Relaxed structures from a DFT study of these cases:
- MoO2Cl2 adsorbed on a full inhibitor layer of ethanol (bound by EtOH → C2H5O* + ½ H2; 6.7 per nm²) on bare TiN(100)
- the reaction [C2H5O]* + MoO2Cl2 → Cl* + [C2H5O]MoO2Cl at a full inhibitor layer of ethanol (bound by EtOH → C2H5O* + ½ H2; 6.7 per nm²) on bare TiN(100)
- MoO2Cl2 adsorbed on a full inhibitor layer of ethanol (bound by EtOH → C2H5O* + ½ H2; 6.7 per nm²), less one molecule per cell, on bare TiN(100)
- the reaction [C2H5O]* + MoO2Cl2 → Cl* + [C2H5O]MoO2Cl at a full inhibitor layer of ethanol (bound by EtOH → C2H5O* + ½ H2; 6.7 per nm²), less one molecule per cell, on bare TiN(100)

They can include metastable forms and reference structures, such as a clean host or a free molecule. Learned potentials proposed many of the starting structures, and made any amorphous part.

A slab (C20ClH50N80O10Ti80), relaxed in r2SCAN+rVV10 with the first 80 atoms held:
241
Lattice="13.3585 0 0 0 13.3585 0 0 0 25" pbc="T T F"
N 0 0 6
N 6.679 0 6
Ti 4.676 0.668 6
Ti 11.355 0.668 6
N 2.672 1.336 6
N 9.351 1.336 6
Ti 0.668 2.004 6
Ti 7.347 2.004 6
N 5.343 2.672 6
N 12.023 2.672 6
Ti 3.34 3.34 6
Ti 10.019 3.34 6
N 1.336 4.008 6
N 8.015 4.008 6
Ti 6.011 4.676 6
Ti 12.691 4.676 6
N 4.008 5.343 6
N 10.687 5.343 6
Ti 2.004 6.011 6
Ti 8.683 6.011 6
N 0 6.679 6
N 6.679 6.679 6
Ti 4.676 7.347 6
Ti 11.355 7.347 6
N 2.672 8.015 6
N 9.351 8.015 6
Ti 0.668 8.683 6
Ti 7.347 8.683 6
N 5.343 9.351 6
N 12.023 9.351 6
Ti 3.34 10.019 6
Ti 10.019 10.019 6
N 1.336 10.687 6
N 8.015 10.687 6
Ti 6.011 11.355 6
Ti 12.691 11.355 6
N 4.008 12.023 6
N 10.687 12.023 6
Ti 2.004 12.691 6
Ti 8.683 12.691 6
Ti 0 0 8.112
Ti 6.679 0 8.112
N 4.676 0.668 8.112
N 11.355 0.668 8.112
Ti 2.672 1.336 8.112
Ti 9.351 1.336 8.112
N 0.668 2.004 8.112
N 7.347 2.004 8.112
Ti 5.343 2.672 8.112
Ti 12.023 2.672 8.112
N 3.34 3.34 8.112
N 10.019 3.34 8.112
Ti 1.336 4.008 8.112
Ti 8.015 4.008 8.112
N 6.011 4.676 8.112
N 12.691 4.676 8.112
Ti 4.008 5.343 8.112
Ti 10.687 5.343 8.112
N 2.004 6.011 8.112
N 8.683 6.011 8.112
Ti 0 6.679 8.112
Ti 6.679 6.679 8.112
N 4.676 7.347 8.112
N 11.355 7.347 8.112
Ti 2.672 8.015 8.112
Ti 9.351 8.015 8.112
N 0.668 8.683 8.112
N 7.347 8.683 8.112
Ti 5.343 9.351 8.112
Ti 12.023 9.351 8.112
N 3.34 10.019 8.112
N 10.019 10.019 8.112
Ti 1.336 10.687 8.112
Ti 8.015 10.687 8.112
N 6.011 11.355 8.112
N 12.691 11.355 8.112
Ti 4.008 12.023 8.112
Ti 10.687 12.023 8.112
N 2.004 12.691 8.112
N 8.683 12.691 8.112
Ti 4.665 0.642 10.226
Ti 11.319 0.684 10.218
Ti 0.701 1.99 10.206
Ti 7.376 1.992 10.246
N 12.018 2.674 10.241
Ti 3.341 3.334 10.218
Ti 9.984 3.362 10.226
N 1.33 4.02 10.234
Ti 6.028 4.706 10.228
Ti 12.652 4.683 10.215
Ti 2.044 6.04 10.209
Ti 8.678 5.975 10.23
N 0.004 6.676 10.23
Ti 4.67 7.319 10.22
Ti 11.349 7.364 10.223
N 9.346 8.008 10.239
Ti 0.666 8.681 10.218
Ti 7.347 8.677 10.229
N 5.346 9.352 10.245
Ti 3.339 10.011 10.223
Ti 10.014 10.03 10.227
N 1.34 10.696 10.232
Ti 12.685 11.322 10.221
Ti 6.023 11.386 10.224
N 10.681 12.028 10.238
Ti 2.044 12.716 10.209
Ti 8.651 12.681 10.224
N -0.001 13.351 10.232
N 6.675 0.008 10.27
N 2.68 1.341 10.255
N 9.349 1.335 10.277
N 5.352 2.669 10.25
N 8.004 3.999 10.267
N 4.014 5.336 10.265
N 10.681 5.349 10.268
N 6.682 6.682 10.265
N 2.675 8.022 10.257
N 12.02 9.35 10.257
N 8.012 10.682 10.259
N 4.013 12.014 10.268
Ti 0.001 0.023 12.21
Ti 5.329 2.673 12.219
Ti 12.017 2.678 12.22
Ti 1.338 3.991 12.202
Ti 13.355 6.686 12.203
Ti 9.36 8.028 12.215
Ti 5.345 9.345 12.213
Ti 1.329 10.68 12.21
Ti 10.698 12.02 12.224
N 4.657 0.684 12.308
N 11.386 0.661 12.302
N 0.649 2.016 12.314
N 7.342 2.004 12.326
N 3.327 3.328 12.293
N 10.031 3.343 12.309
N 6.012 4.661 12.3
N 12.709 4.674 12.328
N 1.987 6.013 12.316
N 8.685 6.017 12.311
N 4.673 7.358 12.313
N 11.362 7.364 12.318
N 0.664 8.687 12.301
N 7.349 8.682 12.305
N 3.335 10.008 12.306
N 10.029 10.015 12.318
N 6.017 11.333 12.31
N 12.696 11.369 12.342
N 1.986 12.692 12.318
N 8.688 12.68 12.303
Ti 9.378 1.323 12.448
Ti 3.986 5.358 12.521
Ti 3.985 12.027 12.545
Ti 2.658 1.345 12.594
Ti 8.006 3.983 12.646
Ti 10.694 5.35 12.574
Ti 6.696 6.669 12.575
Ti 2.668 8.027 12.567
Ti 12.031 9.358 12.575
Ti 8.013 10.683 12.59
Ti 6.684 13.354 12.587
O 3.986 5.136 14.339
O 6.585 0.052 14.358
O 2.522 1.327 14.397
O 8 4.002 14.424
O 10.815 5.48 14.359
O 6.643 6.79 14.381
O 2.553 7.982 14.386
O 12.179 9.439 14.402
O 8.129 10.521 14.387
O 3.979 11.851 14.356
H 4.546 3.165 14.551
H 13.267 0.252 14.67
Cl 9.71 1.206 14.785
H 4.301 9.888 14.835
H 0.731 9.832 15.045
C 4.583 4.129 15.103
H 1.93 6.175 15.102
H 4.886 7.529 15.115
H 6.268 8.648 15.147
H 8.527 8.632 15.085
H 9.9 9.756 15.078
H 12.969 11.211 15.061
H 11.924 6.963 15.213
H 0.731 7.492 15.177
C 4.53 10.895 15.222
H 5.622 11.021 15.238
H 0.083 1.907 15.267
H 5.638 4.38 15.251
H 13.244 4.804 15.256
C 1.798 7.244 15.31
C 5.964 7.601 15.306
C 8.823 9.681 15.275
C 13.047 10.131 15.26
C 0.378 0.871 15.45
H 6.396 1.796 15.38
C 1.889 0.715 15.486
H 5.014 0.674 15.485
C 6.112 0.74 15.482
C 11.461 6.002 15.48
H 2.167 13.013 15.5
H 9.584 4.078 15.681
C 8.526 4.345 15.683
H 8.442 5.433 15.785
C 12.487 5.017 16.016
H 2.812 3.646 16.221
H 12.002 4.078 16.29
H 10.706 6.215 16.251
H 13.294 0.544 16.393
H 2.279 1.17 16.407
C 3.851 3.925 16.414
H 2.865 10.858 16.589
C 3.944 11.024 16.614
H 7.791 0.237 16.721
C 6.28 7.187 16.73
C 2.231 7.552 16.729
C 12.713 9.851 16.712
C 8.521 10.056 16.712
C 6.704 0.162 16.751
H 7.996 2.559 16.756
C 7.844 3.634 16.833
H 6.775 3.843 16.882
H 12.989 5.423 16.897
H 5.975 6.153 16.904
H 3.282 7.292 16.862
H 7.35 7.269 16.933
H 12.79 8.783 16.926
H 7.452 9.972 16.92
H 11.695 10.177 16.935
H 8.827 11.087 16.9
H 6.436 12.469 16.858
H 4.32 3.125 16.992
H 3.862 4.84 17.009
H 2.105 8.612 16.954
H 4.132 12.018 17.023
H 4.388 10.283 17.284
H 1.64 6.973 17.444
H 5.748 7.828 17.437
H 9.059 9.397 17.398
H 0.041 10.386 17.372
H 6.332 0.706 17.623
H 8.296 3.976 17.769
